Relaxed structures: P63mc GaN(10-10) on I41/a SrAu2O4(100)

4 cells of GaN(10-10) on 1 of SrAu2O4(100), with [1-210] along [010]; the film is strained by −1.6% and −3.0% in the plane and +1.6% along its normal. The learned potential PET-MAD placed the film on the substrate, for up to three pairs of terminations. DFT then relaxed up to 6 Å on each side of the interface, with the rest of the substrate held and the rest of the film rigid, and the same atoms of each slab alone.

The interface (24 Au, 56 Ga, 56 N, 48 O and 12 Sr atoms), relaxed in r2SCAN+rVV10:
196
Lattice="6.1756 0 0 0 10.201 0 0 0 51.2" pbc="T T F"
O 0.914 8 6.768
Au 6.035 6.366 7.005
O 5.31 4.56 7.213
O 4.328 7.287 7.419
O 1.248 0.521 7.757
Sr 6.114 2.442 8.376
Au 1.55 8.918 8.415
Sr 3.256 5.217 8.462
Au 4.583 8.946 8.455
O 4.748 0.519 9.339
O 1.825 7.109 9.323
O 3.986 3.057 9.73
O 0.998 4.581 9.711
Au 3.018 1.291 9.934
Au 0.085 6.352 9.959
O 5.341 8.123 10.206
O 2.163 9.704 10.176
O 1.278 2.072 10.561
O 4.486 5.605 10.586
Sr 0 0.019 11.477
Au 1.546 3.822 11.485
Au 4.639 3.819 11.485
Sr 3.086 7.666 11.502
O 4.836 2.052 12.413
O 1.748 5.599 12.413
O 0.922 8.149 12.831
O 4.01 9.703 12.831
Au 3.088 1.275 13.035
Au 0 6.376 13.035
O 2.166 3.049 13.239
O 5.253 4.602 13.239
O 1.34 0.498 13.657
O 4.428 7.152 13.657
Sr 0 2.55 14.579
Sr 3.088 5.101 14.579
Au 1.544 8.926 14.579
Au 4.632 8.926 14.579
O 4.836 0.498 15.501
O 1.748 7.152 15.501
O 4.01 3.049 15.919
O 0.922 4.602 15.919
Au 3.088 1.275 16.123
Au 0 6.376 16.123
O 5.253 8.149 16.327
O 2.166 9.703 16.327
O 1.34 2.052 16.745
O 4.428 5.599 16.745
Sr 0 0 17.667
Au 1.544 3.825 17.667
Au 4.632 3.825 17.667
Sr 3.088 7.651 17.667
O 4.836 2.052 18.589
O 1.748 5.599 18.589
O 0.922 8.149 19.007
O 4.01 9.703 19.007
Au 3.088 1.275 19.211
Au 0 6.376 19.211
O 2.166 3.049 19.415
O 5.253 4.602 19.415
O 1.351 0.48 19.819
O 4.438 7.15 19.854
Sr 6.127 2.621 20.681
Au 4.644 8.927 20.747
Sr 3.137 5.099 20.825
Au 1.57 8.912 20.756
O 4.865 0.54 21.59
O 1.782 7.187 21.766
O 4.057 3.077 22.124
O 0.987 4.692 22.142
Au 3.127 1.32 22.201
Au 0.036 6.436 22.401
O 5.261 8.186 22.527
O 2.227 9.698 22.465
O 1.309 2.042 22.662
O 4.455 5.702 23.042
Sr 0.014 0.11 23.553
Au 1.412 3.681 23.776
Sr 3.168 7.536 24.093
Au 4.583 4.078 24.187
O 1.685 5.31 24.887
O 4.279 9.718 24.919
Au 2.813 0.84 24.984
O 1.475 2.314 25.33
O 4.759 2.391 25.278
Ga 4.811 4.735 26.602
Ga 1.722 4.773 26.641
N 1.768 7.79 26.627
N 1.702 2.799 26.713
N 4.801 2.758 26.727
N 4.811 7.663 26.668
Ga 4.775 9.524 26.727
Ga 1.775 9.618 26.838
Ga 0.205 7.181 27.532
N 0.165 0.146 27.559
Ga 0.158 2.059 27.625
Ga 3.273 2.054 27.646
N 0.171 5.248 27.618
N 3.271 5.247 27.628
Ga 3.281 7.181 27.62
N 3.311 0.142 27.735
N 0.169 2.69 29.44
Ga 0.172 4.63 29.445
N 0.188 7.789 29.439
N 3.255 2.703 29.452
Ga 3.267 4.635 29.458
N 3.267 7.781 29.49
Ga 0.175 9.703 29.458
Ga 3.275 9.695 29.538
N 1.709 0.15 30.43
N 4.829 0.151 30.439
Ga 1.713 2.074 30.418
Ga 4.804 2.075 30.419
N 1.715 5.234 30.421
N 4.813 5.235 30.426
Ga 1.715 7.168 30.413
Ga 4.826 7.168 30.407
N 1.721 2.689 32.247
N 4.808 2.689 32.247
N 1.721 7.79 32.247
N 4.808 7.79 32.247
Ga 1.722 4.621 32.259
Ga 4.81 4.621 32.259
Ga 1.722 9.721 32.259
Ga 4.81 9.721 32.259
N 0.178 0.139 33.225
N 3.266 0.139 33.225
Ga 0.177 2.071 33.213
Ga 3.265 2.071 33.213
N 0.178 5.24 33.225
N 3.266 5.24 33.225
Ga 0.177 7.171 33.213
Ga 3.265 7.171 33.213
N 0.177 2.689 35.047
N 3.264 2.689 35.047
N 0.177 7.79 35.047
N 3.264 7.79 35.047
Ga 0.178 4.621 35.059
Ga 3.266 4.621 35.059
Ga 0.178 9.721 35.059
Ga 3.266 9.721 35.059
N 1.722 0.139 36.025
N 4.81 0.139 36.025
Ga 1.721 2.071 36.013
Ga 4.809 2.071 36.013
N 1.722 5.24 36.025
N 4.81 5.24 36.025
Ga 1.721 7.171 36.013
Ga 4.809 7.171 36.013
N 1.721 2.689 37.846
N 4.808 2.689 37.846
N 1.721 7.79 37.846
N 4.808 7.79 37.846
Ga 1.722 4.621 37.859
Ga 4.81 4.621 37.859
Ga 1.722 9.721 37.859
Ga 4.81 9.721 37.859
N 0.178 0.139 38.825
N 3.266 0.139 38.825
Ga 0.177 2.071 38.813
Ga 3.265 2.071 38.813
N 0.178 5.24 38.825
N 3.266 5.24 38.825
Ga 0.177 7.171 38.813
Ga 3.265 7.171 38.813
N 0.177 2.7 40.642
N 3.265 2.7 40.642
N 0.177 7.8 40.642
N 3.265 7.8 40.642
Ga 0.18 4.633 40.668
Ga 3.268 4.633 40.668
Ga 0.18 9.733 40.668
Ga 3.268 9.733 40.668
N 1.724 0.135 41.629
N 4.812 0.135 41.629
Ga 1.722 2.052 41.559
Ga 4.81 2.052 41.559
N 1.724 5.235 41.629
N 4.812 5.235 41.629
Ga 1.722 7.153 41.559
Ga 4.81 7.153 41.559
N 1.723 2.712 43.441
N 4.811 2.712 43.441
N 1.723 7.812 43.441
N 4.811 7.812 43.441
Ga 1.724 4.631 43.541
Ga 4.812 4.631 43.541
Ga 1.724 9.731 43.541
Ga 4.812 9.731 43.541
Ga 0.179 1.897 44.128
Ga 3.267 1.897 44.128
Ga 0.179 6.997 44.128
Ga 3.267 6.997 44.128
N 0.18 0.119 44.43
N 3.268 0.119 44.43
N 0.18 5.219 44.43
N 3.268 5.219 44.43

The strained slab of P63mc GaN(10-10) alone (56 Ga and 56 N atoms), relaxed in r2SCAN+rVV10:
112
Lattice="6.1756 0 0 0 10.201 0 0 0 32" pbc="T T F"
N 1.728 2.678 7.111
N 4.816 2.678 7.111
N 1.728 7.779 7.111
N 4.816 7.779 7.111
Ga 1.728 4.458 7.395
Ga 4.816 4.458 7.395
Ga 1.728 9.558 7.395
Ga 4.816 9.558 7.395
Ga 0.184 2.088 7.988
Ga 3.272 2.088 7.988
Ga 0.184 7.189 7.988
Ga 3.272 7.189 7.988
N 0.184 0.168 8.094
N 3.272 0.168 8.094
N 0.184 5.268 8.094
N 3.272 5.268 8.094
N 0.184 2.692 9.91
N 3.272 2.692 9.91
N 0.184 7.792 9.91
N 3.272 7.792 9.91
Ga 0.184 4.608 9.973
Ga 3.272 4.608 9.973
Ga 0.184 9.709 9.973
Ga 3.272 9.709 9.973
N 1.728 0.155 10.894
N 4.816 0.155 10.894
Ga 1.728 2.088 10.865
Ga 4.816 2.088 10.865
N 1.728 5.255 10.894
N 4.816 5.255 10.894
Ga 1.728 7.189 10.865
Ga 4.816 7.189 10.865
N 1.727 2.696 12.712
N 4.815 2.696 12.712
Ga 1.729 4.627 12.724
Ga 4.816 4.627 12.724
N 1.727 7.796 12.712
N 4.815 7.796 12.712
Ga 1.729 9.728 12.724
Ga 4.816 9.728 12.724
N 0.185 0.146 13.691
N 3.273 0.146 13.691
Ga 0.184 2.077 13.678
Ga 3.272 2.077 13.678
N 0.185 5.246 13.691
N 3.273 5.246 13.691
Ga 0.184 7.178 13.678
Ga 3.272 7.178 13.678
N 0.183 2.696 15.512
N 3.271 2.696 15.512
Ga 0.185 4.627 15.524
Ga 3.273 4.627 15.524
N 0.183 7.796 15.512
N 3.271 7.796 15.512
Ga 0.185 9.728 15.524
Ga 3.273 9.728 15.524
N 1.729 0.146 16.491
N 4.817 0.146 16.491
Ga 1.728 2.077 16.478
Ga 4.815 2.077 16.478
N 1.729 5.246 16.491
N 4.817 5.246 16.491
Ga 1.728 7.178 16.478
Ga 4.815 7.178 16.478
N 1.727 2.696 18.312
N 4.815 2.696 18.312
Ga 1.729 4.627 18.324
Ga 4.816 4.627 18.324
N 1.727 7.796 18.312
N 4.815 7.796 18.312
Ga 1.729 9.728 18.324
Ga 4.816 9.728 18.324
N 0.185 0.146 19.291
N 3.273 0.146 19.291
Ga 0.184 2.077 19.278
Ga 3.272 2.077 19.278
N 0.185 5.246 19.291
N 3.273 5.246 19.291
Ga 0.184 7.178 19.278
Ga 3.272 7.178 19.278
N 0.184 2.706 21.108
N 3.272 2.706 21.108
Ga 0.187 4.639 21.134
Ga 3.275 4.639 21.134
N 0.184 7.807 21.108
N 3.272 7.807 21.108
Ga 0.187 9.74 21.134
Ga 3.275 9.74 21.134
Ga 1.729 2.059 22.024
Ga 4.816 2.059 22.024
Ga 1.729 7.159 22.024
Ga 4.816 7.159 22.024
N 1.73 0.141 22.095
N 4.818 0.141 22.095
N 1.73 5.241 22.095
N 4.818 5.241 22.095
N 1.73 2.718 23.907
N 4.818 2.718 23.907
N 1.73 7.819 23.907
N 4.818 7.819 23.907
Ga 1.731 4.637 24.006
Ga 4.819 4.637 24.006
Ga 1.731 9.738 24.006
Ga 4.819 9.738 24.006
Ga 0.186 1.903 24.594
Ga 3.274 1.903 24.594
Ga 0.186 7.004 24.594
Ga 3.274 7.004 24.594
N 0.187 0.125 24.895
N 3.274 0.125 24.895
N 0.187 5.226 24.895
N 3.274 5.226 24.895
